Relaxed point defects in La3InSe6 (P21212)

Each is one defect in a periodic cell, named by the atoms that it adds and removes. Nearby atoms may have rearranged, and its site needn't be the most stable one. Unless it was free, the lattice is the bulk crystal's, which may come from another functional.

La in place of one Se atom (In12La37Se71, charge +1), relaxed in r2SCAN:
120
Lattice="0 0 12.7452 14.5899 0 0 0 17.7882 0" pbc="T T T"
In 7.37 8.934 0.342
Se 4.543 0.3 1.097
Se 13.057 1.604 1.078
La 0.556 3.828 1.146
Se 9.874 3.803 1.096
Se 5.664 4.311 1.098
Se 8.756 6.915 1.12
La 4.013 6.99 1.116
La 11.034 10.741 1.093
Se 5.734 10.765 1.087
La 2.727 11.299 1.12
Se 8.97 13.409 1.067
La 14.061 13.821 1.123
Se 4.672 13.861 1.07
Se 1.51 16.151 1.074
Se 10.012 17.431 1.101
In 7.275 17.746 1.113
La 11.604 6.332 1.158
Se 14.289 10.642 1.45
In 0.076 7.822 2.724
Se 2.599 5.041 3.114
Se 2.734 9.043 3.142
Se 8.802 10.444 3.127
Se 7.576 1.785 3.221
Se 1.554 1.86 3.229
La 10.91 1.899 3.244
La 4.511 2.505 3.238
Se 12.96 4.552 3.163
Se 11.818 8.478 3.212
La 6.747 12.798 3.203
Se 11.967 12.798 3.157
Se 1.694 13.271 3.176
La 10.049 15.221 3.228
La 3.665 15.798 3.234
Se 13.033 15.875 3.193
Se 6.97 15.951 3.208
La 7.823 4.909 3.264
Se 5.915 7.298 3.292
In 14.574 17.754 4.035
In 7.414 8.933 4.787
Se 14.279 10.745 5.176
La 11.027 10.835 5.229
La 0.54 3.898 5.333
La 11.805 6.321 5.322
La 3.65 6.931 5.293
Se 0.315 6.972 5.294
Se 5.714 10.802 5.309
La 2.705 11.368 5.252
Se 8.88 13.438 5.315
La 14.061 13.836 5.314
Se 4.707 13.891 5.33
Se 10.003 17.489 5.329
In 7.27 17.773 5.341
Se 4.548 0.291 5.355
Se 13.071 1.606 5.384
Se 9.882 3.816 5.364
Se 5.63 4.291 5.359
Se 8.863 6.887 5.392
Se 1.514 16.173 5.396
In 14.575 8.958 7.143
Se 8.751 10.435 7.31
Se 11.823 12.941 7.304
Se 2.628 4.98 7.444
Se 5.827 7.285 7.406
Se 11.837 8.578 7.381
Se 2.739 9.178 7.395
La 6.724 12.801 7.443
Se 1.766 13.307 7.391
La 9.99 15.301 7.438
Se 13.014 15.976 7.4
Se 7.599 1.795 7.498
Se 1.528 1.911 7.487
La 10.932 1.93 7.515
La 4.518 2.493 7.494
Se 12.916 4.503 7.467
La 7.829 4.919 7.502
La 3.678 15.804 7.49
Se 6.945 15.961 7.48
In 14.572 0.023 8.303
Se 14.114 11.099 8.818
In 7.314 8.872 8.903
Se 0.3 7.117 9.244
La 10.944 10.905 9.4
La 14.036 13.975 9.433
La 0.551 3.99 9.541
La 11.832 6.411 9.548
La 3.685 6.966 9.531
La 2.726 11.381 9.502
Se 4.55 0.296 9.632
Se 5.595 4.322 9.635
Se 8.885 6.937 9.571
Se 5.727 10.793 9.567
Se 8.945 13.424 9.586
Se 4.672 13.876 9.637
Se 10.016 17.454 9.616
In 7.276 17.77 9.6
Se 13.081 1.653 9.731
Se 9.946 3.849 9.675
Se 1.514 16.207 9.692
In 14.334 10.631 11.436
Se 5.945 7.292 11.567
Se 8.86 10.462 11.611
Se 12.14 12.601 11.649
Se 7.567 1.776 11.73
La 10.825 1.796 11.748
Se 1.567 1.957 11.697
La 4.527 2.516 11.744
La 7.858 4.912 11.716
Se 2.916 9.123 11.726
La 6.745 12.781 11.714
Se 1.492 13.026 11.663
La 10.055 15.207 11.717
Se 13.007 15.843 11.708
La 3.736 15.854 11.748
Se 7.002 15.943 11.717
Se 13.211 4.927 11.832
Se 2.455 5.276 11.838
Se 11.906 8.503 11.754
La 0.293 7.704 12.08
In 0.005 17.776 12.441

La in place of one Se atom (In12La37Se71, charge +3), loosely relaxed in r2SCAN:
120
Lattice="0 0 12.7452 14.5899 0 0 0 17.7882 0" pbc="T T T"
In 7.297 8.945 0.377
La 0.33 4.294 0.799
Se 13.307 1.571 0.968
La 3.7 7.035 0.974
Se 4.485 0.361 1.113
Se 9.919 3.903 1.101
Se 5.655 4.388 1.132
La 11.74 6.446 1.05
Se 8.823 7.012 1.105
Se 0.317 7.183 1.084
Se 14.288 10.741 1.093
Se 5.716 10.814 1.129
La 10.945 10.855 1.061
La 2.76 11.442 1.098
Se 8.946 13.468 1.122
Se 1.529 16.074 1.091
Se 10.178 17.497 1.097
In 7.498 17.748 1.094
Se 4.726 13.909 1.151
La 14.021 13.857 1.154
La 1.612 1.062 1.512
Se 2.322 3.723 2.971
Se 12.939 4.562 3.15
Se 8.769 10.463 3.146
Se 7.853 1.809 3.208
La 11.061 1.961 3.22
La 7.89 5.019 3.225
Se 5.753 7.286 3.168
Se 11.853 8.599 3.186
In 14.576 8.972 3.236
Se 2.728 9.175 3.201
Se 11.994 12.715 3.21
La 6.788 12.814 3.249
Se 6.974 16.024 3.212
La 5.02 2.374 3.288
Se 1.644 13.233 3.263
La 10.118 15.24 3.254
La 3.648 15.701 3.316
Se 13.008 15.859 3.322
In 0.059 0.071 3.987
In 7.272 8.9 4.62
Se 0.361 7.024 5.241
La 0.426 3.919 5.342
Se 9.898 3.881 5.328
Se 5.629 4.39 5.329
La 11.808 6.394 5.289
La 10.936 10.846 5.304
Se 4.519 0.282 5.358
Se 8.848 7.001 5.352
La 3.659 7.065 5.386
Se 14.298 10.709 5.359
Se 5.725 10.813 5.358
La 2.772 11.439 5.357
Se 8.934 13.462 5.364
Se 4.727 13.912 5.411
La 14.015 13.862 5.375
Se 10.03 17.482 5.367
In 7.318 17.714 5.396
Se 13.054 1.571 5.533
Se 1.479 16.167 5.602
Se 1.563 2.011 7.423
Se 12.881 4.591 7.445
Se 2.587 5.064 7.384
Se 5.807 7.35 7.398
Se 11.862 8.614 7.393
In 0.004 8.888 7.429
Se 8.792 10.479 7.412
Se 7.559 1.823 7.457
La 10.794 1.934 7.486
La 4.519 2.562 7.468
La 7.826 4.988 7.458
Se 2.734 9.209 7.456
La 6.769 12.801 7.503
Se 11.979 12.764 7.458
Se 1.663 13.228 7.503
La 10.034 15.261 7.495
Se 12.978 15.814 7.527
Se 6.973 15.975 7.52
La 3.717 15.833 7.559
In 0.086 17.715 7.628
In 7.297 8.938 8.904
Se 13.141 1.593 9.511
La 0.513 4.074 9.458
La 11.749 6.453 9.502
La 3.632 7.008 9.529
In 7.281 0.032 9.627
Se 4.552 0.34 9.631
Se 9.839 3.887 9.596
Se 5.653 4.377 9.576
Se 8.81 6.987 9.598
Se 0.289 7.129 9.55
Se 14.283 10.726 9.558
Se 5.724 10.827 9.625
La 10.959 10.869 9.556
La 2.77 11.451 9.6
Se 8.929 13.459 9.621
La 14.042 13.831 9.613
Se 1.406 16.319 9.648
Se 10.01 17.514 9.632
Se 4.727 13.922 9.654
In 14.381 0.085 11.285
Se 1.569 2.065 11.534
Se 12.81 4.637 11.57
Se 5.805 7.348 11.636
Se 8.785 10.484 11.64
La 10.938 2.01 11.715
La 4.597 2.625 11.699
La 7.841 4.996 11.733
Se 2.612 5.103 11.654
Se 11.857 8.616 11.687
In 14.581 8.994 11.67
Se 2.734 9.212 11.7
Se 11.993 12.766 11.723
Se 1.651 13.24 11.724
La 10.052 15.252 11.73
Se 7.596 1.83 11.774
La 6.772 12.81 11.766
La 3.693 15.787 11.76
Se 13.004 15.784 11.751
Se 6.968 16.008 11.773

La in place of one Se atom (In12La37Se71, charge +5), relaxed in r2SCAN:
120
Lattice="0 0 12.7452 14.5899 0 0 0 17.7882 0" pbc="T T T"
In 7.376 8.939 0.321
La 0.435 4.083 0.839
La 3.741 7.103 0.905
Se 9.874 3.911 1.042
La 11.807 6.423 1.028
Se 14.34 10.725 1.01
La 11.007 10.841 1.008
La 2.829 11.423 1.026
La 14.108 13.809 1.014
In 7.35 17.756 1.03
Se 4.573 0.264 1.071
Se 13.226 1.553 1.086
Se 5.576 4.383 1.121
Se 8.856 6.99 1.072
Se 0.41 7.092 1.081
Se 5.773 10.797 1.066
Se 8.971 13.456 1.05
Se 4.773 13.904 1.066
Se 1.52 16.288 1.05
Se 10.08 17.504 1.059
La 0.562 0.428 3.096
La 10.896 2.068 3.118
Se 2.028 3.066 3.14
Se 5.779 7.318 3.117
Se 11.897 8.623 3.147
In 0.026 8.965 3.141
Se 2.768 9.199 3.149
Se 8.837 10.484 3.091
Se 12.071 12.778 3.14
Se 1.704 13.245 3.147
La 10.069 15.204 3.147
Se 13.042 15.988 3.088
Se 7.785 1.776 3.24
La 4.901 2.341 3.179
Se 12.959 4.611 3.152
La 7.837 5.028 3.201
La 6.809 12.779 3.199
La 3.761 15.702 3.212
Se 7.045 15.99 3.22
In 7.341 8.918 4.542
Se 13.19 1.756 5.146
Se 0.414 7.119 5.217
Se 1.437 16.349 5.244
Se 4.436 0.281 5.311
Se 9.887 3.918 5.309
Se 5.571 4.387 5.251
La 11.798 6.425 5.252
Se 8.851 7.001 5.317
Se 14.343 10.732 5.285
Se 5.762 10.788 5.312
La 10.999 10.871 5.251
La 2.827 11.424 5.275
Se 8.986 13.469 5.313
La 14.169 13.793 5.256
Se 4.747 13.901 5.339
Se 10.121 17.5 5.335
La 0.503 4.163 5.439
La 3.762 7.144 5.385
In 12.703 17.083 5.353
In 7.109 17.762 5.359
Se 8.849 10.496 7.35
Se 7.606 1.814 7.375
Se 1.551 2.024 7.378
La 4.522 2.572 7.426
Se 12.891 4.596 7.421
La 7.798 5.005 7.421
Se 2.638 5.105 7.378
Se 5.845 7.375 7.405
Se 11.917 8.624 7.369
In 0.047 8.922 7.411
Se 2.771 9.249 7.426
La 6.79 12.794 7.435
Se 12.061 12.833 7.384
Se 1.687 13.271 7.397
La 3.646 15.814 7.434
Se 7.014 15.982 7.426
La 10.879 2.084 7.476
La 10.027 15.235 7.491
Se 13.133 15.943 7.565
In 0.188 0.111 8.335
In 7.385 8.957 8.874
Se 4.559 0.32 9.542
La 0.552 4.027 9.518
La 11.796 6.429 9.513
La 3.665 6.997 9.517
Se 0.325 7.107 9.522
Se 14.341 10.721 9.533
La 11.019 10.859 9.489
La 2.837 11.465 9.525
Se 4.751 13.946 9.546
Se 10.036 17.527 9.547
In 7.294 0.048 9.556
Se 13.115 1.633 9.615
Se 9.844 3.884 9.568
Se 5.643 4.342 9.551
Se 8.852 6.969 9.557
Se 5.772 10.83 9.562
Se 8.971 13.454 9.562
La 14.112 13.755 9.579
Se 1.513 16.177 9.691
Se 1.565 2.002 11.62
Se 12.861 4.585 11.605
Se 5.847 7.369 11.584
In 0.049 8.9 11.649
Se 2.775 9.235 11.627
Se 8.847 10.488 11.572
Se 7.593 1.834 11.705
La 10.878 1.964 11.687
La 4.531 2.557 11.694
La 7.805 4.996 11.692
Se 2.625 5.078 11.654
Se 11.911 8.611 11.658
La 6.798 12.805 11.683
Se 12.036 12.774 11.653
Se 1.711 13.265 11.673
La 10.07 15.276 11.676
La 3.803 15.844 11.697
Se 13.053 15.805 11.659
Se 7.02 15.98 11.669
In 0.021 -0.001 12.021

La in place of one Se atom (In12La37Se71, charge +4, atomic moments summing to 0.6 μB), loosely relaxed in r2SCAN:
120
Lattice="0 0 12.7452 14.5899 0 0 0 17.7882 0" pbc="T T T"
In 7.311 8.944 0.369
La 0.329 4.299 0.838
Se 13.297 1.564 1.046
La 3.711 7.071 0.962
Se 4.447 0.355 1.124
Se 9.909 3.916 1.095
Se 5.631 4.397 1.14
La 11.751 6.454 1.055
Se 8.829 7.015 1.108
Se 0.34 7.179 1.092
Se 14.295 10.725 1.075
Se 5.719 10.799 1.122
La 10.944 10.847 1.051
La 2.773 11.432 1.08
Se 8.939 13.458 1.109
La 14.038 13.791 1.103
Se 4.742 13.895 1.123
Se 1.533 16.023 1.101
Se 10.179 17.502 1.096
In 7.498 17.755 1.083
La 1.543 0.987 1.613
Se 2.261 3.583 3.039
Se 8.778 10.461 3.14
Se 7.847 1.811 3.205
La 11.016 2.02 3.206
Se 12.936 4.6 3.17
La 7.874 5.035 3.228
Se 5.751 7.296 3.165
Se 11.86 8.606 3.19
In 14.581 8.975 3.227
Se 2.732 9.182 3.198
Se 11.987 12.716 3.2
La 6.787 12.788 3.242
Se 1.659 13.217 3.243
La 10.046 15.24 3.24
Se 12.972 15.749 3.242
Se 6.973 16.023 3.204
La 5.015 2.375 3.284
La 3.707 15.678 3.279
In 14.366 17.695 4.082
In 7.278 8.904 4.61
Se 9.89 3.892 5.342
Se 5.622 4.399 5.328
La 11.795 6.408 5.302
Se 0.368 7.061 5.257
La 10.936 10.84 5.301
La 2.781 11.442 5.343
Se 4.538 0.279 5.354
La 0.445 4.024 5.402
Se 8.844 7.007 5.355
La 3.684 7.094 5.399
Se 14.301 10.71 5.355
Se 5.725 10.805 5.36
Se 8.932 13.463 5.361
La 14.032 13.815 5.354
Se 4.737 13.913 5.405
Se 10.056 17.494 5.356
In 7.332 17.731 5.398
Se 13.095 1.651 5.478
Se 1.479 16.246 5.482
Se 1.566 2.032 7.433
Se 2.598 5.082 7.405
Se 5.812 7.358 7.413
Se 11.868 8.612 7.404
In 0.006 8.903 7.444
Se 8.797 10.478 7.407
Se 11.987 12.776 7.444
Se 7.57 1.83 7.46
La 10.783 1.942 7.493
La 4.528 2.569 7.465
Se 12.877 4.576 7.466
La 7.822 5.001 7.465
Se 2.736 9.225 7.456
La 6.779 12.8 7.499
Se 1.675 13.292 7.469
La 10.049 15.265 7.489
Se 13.008 15.836 7.465
La 3.747 15.853 7.535
Se 6.987 15.983 7.511
In 0.103 17.74 7.707
In 7.309 8.945 8.912
Se 13.153 1.587 9.533
La 0.528 4.066 9.505
La 11.751 6.444 9.518
La 3.634 7.02 9.538
Se 14.294 10.738 9.549
La 10.965 10.861 9.543
In 7.284 0.034 9.626
Se 4.551 0.343 9.624
Se 9.839 3.881 9.604
Se 5.647 4.373 9.582
Se 8.818 6.988 9.603
Se 0.289 7.121 9.554
Se 5.724 10.832 9.618
La 2.778 11.465 9.576
Se 8.937 13.465 9.612
La 14.039 13.838 9.587
Se 4.73 13.94 9.63
Se 1.418 16.315 9.64
Se 10.019 17.519 9.629
In 14.395 0.062 11.302
Se 1.559 2.033 11.64
Se 12.82 4.614 11.59
Se 5.812 7.357 11.628
Se 8.793 10.481 11.626
La 10.922 2.008 11.723
La 4.586 2.617 11.71
La 7.829 5.004 11.734
Se 2.608 5.096 11.673
Se 11.868 8.616 11.684
In 0 8.982 11.658
Se 2.738 9.225 11.681
Se 11.993 12.759 11.705
Se 1.661 13.239 11.697
La 10.052 15.251 11.725
Se 13.01 15.771 11.747
Se 7.591 1.834 11.776
La 6.776 12.802 11.751
La 3.704 15.793 11.751
Se 6.969 16.011 11.768

In in place of one Se atom (In13La36Se71, charge +1), relaxed in r2SCAN:
120
Lattice="0 0 12.7452 14.5899 0 0 0 17.7882 0" pbc="T T T"
In 7.281 8.89 0.329
La 0.515 4.032 0.923
Se 13.311 1.513 1.019
La 11.797 6.374 1.048
La 3.61 6.929 1.048
La 10.957 10.847 1.045
Se 1.518 16.367 0.958
Se 4.622 0.257 1.114
Se 9.917 3.857 1.099
Se 5.638 4.345 1.094
Se 8.831 6.963 1.082
Se 0.291 7.096 1.058
Se 14.286 10.731 1.069
Se 5.736 10.808 1.097
La 2.767 11.429 1.064
Se 8.956 13.458 1.107
Se 4.709 13.911 1.115
La 14.044 13.896 1.112
Se 10.109 17.501 1.087
In 7.393 17.774 1.104
In 1.731 1.158 1.826
Se 5.761 7.274 3.141
Se 8.785 10.469 3.144
Se 7.615 1.818 3.206
La 11.019 1.929 3.216
La 4.589 2.512 3.181
Se 12.951 4.516 3.157
Se 2.498 4.789 3.21
La 7.842 4.954 3.213
Se 11.848 8.581 3.172
In 14.575 8.929 3.182
Se 2.724 9.175 3.187
Se 12.005 12.739 3.184
La 6.78 12.825 3.225
Se 1.652 13.267 3.193
La 10.125 15.254 3.231
Se 7.015 15.972 3.226
La 3.642 15.77 3.261
Se 13.062 15.89 3.259
In 0.144 0.083 3.939
In 7.265 8.884 4.573
Se 4.508 0.308 5.308
Se 9.892 3.859 5.322
Se 5.631 4.33 5.321
La 11.784 6.376 5.284
La 3.588 6.919 5.286
Se 8.823 6.969 5.332
Se 0.277 7.08 5.304
Se 14.291 10.702 5.316
Se 5.738 10.811 5.334
La 10.956 10.837 5.294
La 2.771 11.421 5.32
Se 8.961 13.447 5.343
La 14.036 13.855 5.33
Se 10.035 17.492 5.343
In 7.293 17.773 5.321
Se 13.103 1.585 5.442
La 0.438 4.003 5.357
Se 4.717 13.905 5.361
Se 1.489 16.149 5.542
Se 7.584 1.809 7.446
Se 1.56 1.986 7.352
Se 12.889 4.57 7.44
Se 2.572 5.035 7.421
Se 5.773 7.29 7.364
Se 11.848 8.588 7.418
In 14.587 8.895 7.443
Se 2.732 9.196 7.428
Se 8.792 10.475 7.391
Se 11.986 12.755 7.437
La 10.876 1.932 7.474
La 4.531 2.529 7.455
La 7.813 4.953 7.453
La 6.769 12.807 7.473
Se 1.663 13.197 7.472
La 10.045 15.262 7.47
La 3.699 15.818 7.509
Se 13 15.816 7.464
Se 6.984 15.979 7.463
In 0.07 17.735 7.816
In 7.274 8.886 8.803
La 0.519 3.986 9.503
La 11.784 6.398 9.545
La 3.621 6.976 9.53
La 10.955 10.848 9.546
In 7.302 0.009 9.594
Se 4.566 0.301 9.592
Se 13.156 1.516 9.563
Se 9.879 3.869 9.594
Se 5.632 4.328 9.587
Se 8.811 6.966 9.579
Se 0.285 7.092 9.554
Se 14.282 10.702 9.575
Se 5.736 10.795 9.59
La 2.771 11.417 9.58
Se 8.944 13.443 9.589
La 14.046 13.821 9.567
Se 4.721 13.892 9.61
Se 1.435 16.265 9.632
Se 10.032 17.497 9.604
Se 1.588 1.981 11.472
In 14.469 0.059 11.644
Se 12.91 4.57 11.642
Se 8.79 10.475 11.642
Se 7.596 1.811 11.724
La 10.97 1.982 11.717
La 4.53 2.54 11.725
La 7.824 4.95 11.711
Se 2.599 5.048 11.653
Se 5.771 7.287 11.656
Se 11.848 8.592 11.685
In 14.585 8.916 11.689
Se 2.733 9.197 11.695
La 6.772 12.807 11.73
Se 11.996 12.757 11.699
Se 1.656 13.27 11.712
La 10.033 15.245 11.714
La 3.732 15.83 11.708
Se 12.99 15.776 11.688
Se 7.005 15.97 11.719

In in place of one Se atom (In13La36Se71, charge +3), loosely relaxed in r2SCAN:
120
Lattice="0 0 12.7452 14.5899 0 0 0 17.7882 0" pbc="T T T"
In 7.303 8.908 0.297
La 0.453 4.088 0.993
La 11.794 6.419 1.049
La 3.625 6.924 1.041
Se 14.306 10.715 1.035
La 10.966 10.841 1.016
La 2.8 11.396 1.035
La 14.067 13.812 1.043
Se 1.479 16.266 1.033
Se 4.542 0.315 1.112
Se 9.879 3.907 1.112
Se 5.639 4.34 1.095
Se 8.839 7.001 1.087
Se 0.302 7.105 1.056
Se 5.762 10.809 1.079
Se 8.958 13.46 1.077
Se 4.739 13.901 1.058
Se 10.092 17.499 1.08
In 7.367 17.785 1.087
Se 13.204 1.565 1.17
In 1.493 0.928 2.13
Se 5.769 7.294 3.138
Se 8.807 10.485 3.124
Se 12.01 12.736 3.145
Se 1.686 13.217 3.139
Se 7.617 1.833 3.205
La 10.876 1.974 3.2
La 4.626 2.512 3.214
Se 12.942 4.584 3.178
Se 2.514 4.765 3.192
La 7.832 5.005 3.222
Se 11.863 8.6 3.174
In 14.587 8.936 3.167
Se 2.732 9.16 3.169
La 6.787 12.809 3.202
La 10.081 15.238 3.207
La 3.755 15.744 3.188
Se 13.029 15.866 3.16
Se 7.013 15.997 3.197
In 7.294 8.901 4.557
In 13.945 17.338 4.989
La 14.1 13.751 5.236
In 7.293 0.01 5.33
Se 4.529 0.319 5.311
Se 13.06 1.84 5.335
Se 5.644 4.337 5.328
La 11.793 6.402 5.303
La 3.629 6.941 5.287
Se 8.839 6.995 5.338
Se 0.301 7.1 5.304
Se 14.305 10.702 5.298
Se 5.755 10.814 5.319
La 10.968 10.849 5.265
La 2.799 11.408 5.28
Se 8.966 13.473 5.328
Se 4.736 13.913 5.34
Se 1.593 16.194 5.28
Se 10.062 17.51 5.325
Se 9.875 3.885 5.352
La 0.503 4.108 5.397
Se 13.113 16.024 7.284
Se 1.527 1.972 7.405
Se 2.591 5.036 7.434
Se 5.784 7.314 7.369
Se 11.866 8.613 7.419
In 0.013 8.901 7.437
Se 2.742 9.199 7.412
Se 8.816 10.498 7.364
Se 12.027 12.845 7.4
Se 1.682 13.226 7.411
La 10.049 15.293 7.447
Se 6.997 15.996 7.45
Se 7.597 1.819 7.457
La 10.84 1.977 7.5
La 4.533 2.538 7.457
Se 12.919 4.577 7.471
La 7.816 4.989 7.464
La 6.785 12.812 7.451
La 3.724 15.814 7.475
In 0.126 0.043 8.336
In 7.311 8.909 8.789
La 3.637 6.985 9.532
Se 14.306 10.711 9.541
La 10.971 10.865 9.513
La 2.797 11.42 9.544
La 14.092 13.79 9.519
In 7.299 0.015 9.586
Se 4.548 0.317 9.581
Se 9.875 3.884 9.611
La 0.549 4.003 9.58
Se 5.641 4.342 9.582
La 11.798 6.414 9.553
Se 8.833 6.989 9.579
Se 0.301 7.092 9.552
Se 5.755 10.807 9.564
Se 8.956 13.479 9.56
Se 4.736 13.918 9.582
Se 10.05 17.514 9.596
Se 13.137 1.587 9.722
Se 1.518 16.15 9.651
Se 8.808 10.488 11.6
Se 13.022 15.759 11.63
Se 7.593 1.825 11.727
La 4.558 2.548 11.703
Se 12.899 4.575 11.67
Se 2.592 5.02 11.665
La 7.818 4.998 11.715
Se 5.771 7.301 11.651
Se 11.865 8.613 11.666
In 0.01 8.908 11.665
Se 2.741 9.192 11.665
La 6.781 12.806 11.697
Se 12.015 12.769 11.652
Se 1.673 13.253 11.684
La 10.041 15.251 11.7
La 3.749 15.848 11.71
Se 6.995 15.998 11.714
Se 1.566 1.925 11.806
La 10.86 2.011 11.771
In 14.322 0.112 11.981

In in place of one Se atom (In13La36Se71, charge -1), loosely relaxed in r2SCAN:
120
Lattice="0 0 12.7452 14.5899 0 0 0 17.7882 0" pbc="T T T"
In 7.317 8.95 0.28
La 0.627 3.886 1.036
La 11.695 6.451 1.04
La 3.911 6.893 1.019
In 0.669 7.329 0.981
La 11.009 10.904 1.027
Se 14.214 10.9 1.046
La 2.684 11.339 1.045
La 14.065 13.89 1.045
Se 4.566 0.298 1.088
Se 13.091 1.63 1.112
Se 9.907 3.892 1.087
Se 5.692 4.299 1.076
Se 8.768 6.96 1.076
Se 5.735 10.827 1.062
Se 8.951 13.486 1.086
Se 4.686 13.909 1.097
Se 1.51 16.219 1.133
Se 10.031 17.487 1.089
In 7.289 17.782 1.087
Se 13.032 4.712 3.069
Se 2.628 5.004 3.142
Se 2.815 9.168 3.13
Se 8.762 10.545 3.109
Se 7.606 1.807 3.211
Se 1.568 1.902 3.196
La 10.906 1.931 3.212
La 4.53 2.515 3.221
La 7.834 4.949 3.23
Se 5.862 7.291 3.218
Se 11.61 8.597 3.207
In 14.418 8.889 3.2
La 6.739 12.835 3.204
Se 11.993 12.819 3.195
Se 1.676 13.252 3.193
La 10.07 15.263 3.224
La 3.669 15.828 3.236
Se 13.047 15.889 3.196
Se 6.995 15.976 3.212
In 0.009 0.001 3.967
In 7.373 8.925 4.625
Se 4.564 0.296 5.345
Se 13.077 1.641 5.326
Se 9.908 3.861 5.314
La 0.535 3.967 5.277
Se 5.638 4.308 5.332
La 11.829 6.391 5.28
La 3.599 6.964 5.255
Se 14.278 10.681 5.277
Se 5.759 10.819 5.326
La 10.952 10.866 5.261
La 2.781 11.378 5.257
Se 8.94 13.47 5.338
La 14.079 13.849 5.297
Se 4.706 13.913 5.349
Se 10.037 17.49 5.339
In 7.298 17.784 5.34
Se 8.846 6.935 5.359
Se 0.289 7.041 5.364
Se 1.508 16.195 5.399
Se 1.525 1.924 7.418
Se 12.905 4.526 7.412
Se 2.602 5 7.397
Se 5.775 7.274 7.381
Se 11.832 8.603 7.404
In 0 8.85 7.395
Se 2.748 9.202 7.414
Se 8.77 10.468 7.357
Se 12.004 12.784 7.407
Se 1.672 13.183 7.428
Se 13.053 15.886 7.433
Se 7.601 1.806 7.462
La 10.933 1.956 7.472
La 4.503 2.523 7.465
La 7.823 4.932 7.452
La 6.758 12.825 7.453
La 10.081 15.258 7.459
La 3.678 15.823 7.486
Se 7.001 15.978 7.461
In 0.007 0.007 8.223
In 7.266 8.863 8.824
Se 0.286 7.037 9.424
La 0.537 3.961 9.533
La 11.833 6.39 9.527
Se 8.845 6.935 9.512
La 3.588 6.951 9.531
Se 14.273 10.682 9.531
La 10.943 10.847 9.511
La 14.073 13.845 9.542
Se 4.562 0.292 9.585
Se 13.084 1.621 9.649
Se 9.922 3.862 9.615
Se 5.642 4.313 9.58
Se 5.751 10.821 9.56
La 2.771 11.369 9.587
Se 8.941 13.468 9.566
Se 4.702 13.907 9.589
Se 1.507 16.186 9.624
Se 10.035 17.487 9.583
In 7.298 17.785 9.58
Se 5.898 7.306 11.518
Se 1.567 1.893 11.648
Se 11.573 8.596 11.609
In 14.365 8.887 11.58
Se 8.774 10.577 11.624
Se 11.99 12.807 11.614
Se 7.611 1.806 11.703
La 10.905 1.921 11.728
La 4.533 2.515 11.699
La 7.846 4.944 11.679
Se 2.618 4.999 11.651
Se 2.809 9.134 11.725
La 6.735 12.846 11.708
Se 1.671 13.245 11.655
La 10.067 15.258 11.701
La 3.668 15.827 11.733
Se 13.041 15.89 11.66
Se 6.993 15.975 11.707
Se 13.044 4.731 11.755
In 14.586 0.007 12.439

In in place of one Se atom (In13La36Se71, charge +2, atomic moments summing to 0.6 μB), relaxed in r2SCAN:
120
Lattice="0 0 12.7452 14.5899 0 0 0 17.7882 0" pbc="T T T"
In 7.278 8.893 0.324
Se 13.272 1.511 1.04
La 0.472 4.058 0.957
La 11.795 6.39 1.046
La 3.614 6.925 1.046
La 10.948 10.84 1.041
Se 1.51 16.279 0.973
Se 4.558 0.294 1.115
Se 9.911 3.871 1.101
Se 5.646 4.341 1.091
Se 8.835 6.979 1.086
Se 0.293 7.1 1.06
Se 14.29 10.719 1.062
Se 5.737 10.806 1.095
La 2.774 11.421 1.058
Se 8.943 13.457 1.102
La 14.037 13.847 1.087
Se 4.715 13.909 1.1
Se 10.107 17.499 1.088
In 7.399 17.783 1.097
In 1.693 1.027 1.816
Se 5.765 7.276 3.138
Se 8.784 10.468 3.141
Se 7.626 1.821 3.203
La 10.997 1.951 3.202
La 4.628 2.512 3.199
Se 12.95 4.535 3.171
Se 2.504 4.759 3.203
La 7.848 4.974 3.212
Se 11.853 8.583 3.179
In 14.578 8.935 3.187
Se 2.724 9.17 3.182
Se 11.997 12.746 3.178
La 6.773 12.812 3.222
Se 1.655 13.254 3.184
La 10.095 15.252 3.222
Se 13.049 15.848 3.22
Se 7.001 15.991 3.211
La 3.677 15.743 3.25
In 0.015 0.008 3.959
In 7.266 8.886 4.577
Se 4.509 0.313 5.306
Se 9.9 3.861 5.327
Se 5.645 4.333 5.324
La 11.79 6.382 5.301
La 3.604 6.933 5.287
Se 8.832 6.976 5.331
Se 0.287 7.084 5.308
Se 14.29 10.707 5.319
Se 5.734 10.81 5.334
La 10.95 10.842 5.287
La 2.771 11.42 5.311
Se 8.948 13.459 5.335
La 14.038 13.833 5.319
Se 10.048 17.497 5.334
In 7.3 17.781 5.332
Se 13.149 1.619 5.399
La 0.462 4.04 5.387
Se 4.719 13.908 5.366
Se 1.485 16.191 5.477
Se 1.569 1.991 7.385
Se 2.586 5.037 7.428
Se 5.777 7.294 7.366
Se 11.852 8.592 7.42
In -0.001 8.9 7.446
Se 2.732 9.201 7.427
Se 8.792 10.476 7.385
Se 11.988 12.763 7.431
Se 13.012 15.83 7.439
Se 7.594 1.814 7.45
La 10.874 1.936 7.474
La 4.543 2.533 7.452
Se 12.907 4.549 7.459
La 7.829 4.966 7.454
La 6.772 12.805 7.47
Se 1.668 13.236 7.452
La 10.048 15.261 7.464
La 3.707 15.829 7.501
Se 6.982 15.986 7.462
In 0.076 17.743 7.845
In 7.277 8.89 8.805
La 0.543 3.981 9.538
La 11.79 6.401 9.543
La 3.623 6.985 9.534
La 10.951 10.846 9.54
In 7.303 0.011 9.592
Se 4.561 0.31 9.588
Se 13.172 1.521 9.588
Se 9.887 3.865 9.594
Se 5.647 4.337 9.58
Se 8.822 6.975 9.579
Se 0.29 7.081 9.554
Se 14.287 10.708 9.562
Se 5.732 10.798 9.587
La 2.771 11.424 9.573
Se 8.936 13.455 9.587
La 14.045 13.821 9.555
Se 4.721 13.905 9.595
Se 1.434 16.275 9.642
Se 10.038 17.503 9.599
In 14.432 0.045 11.644
Se 12.91 4.564 11.645
Se 8.788 10.476 11.635
Se 7.603 1.818 11.727
Se 1.597 1.947 11.659
La 10.953 1.984 11.726
La 4.574 2.549 11.701
Se 2.599 5.029 11.661
La 7.837 4.972 11.712
Se 5.77 7.286 11.655
Se 11.852 8.593 11.679
In 14.588 8.913 11.677
Se 2.732 9.194 11.691
Se 11.989 12.749 11.687
La 6.766 12.802 11.721
Se 1.656 13.264 11.704
La 10.027 15.245 11.712
La 3.727 15.821 11.699
Se 12.984 15.753 11.687
Se 6.987 15.987 11.728
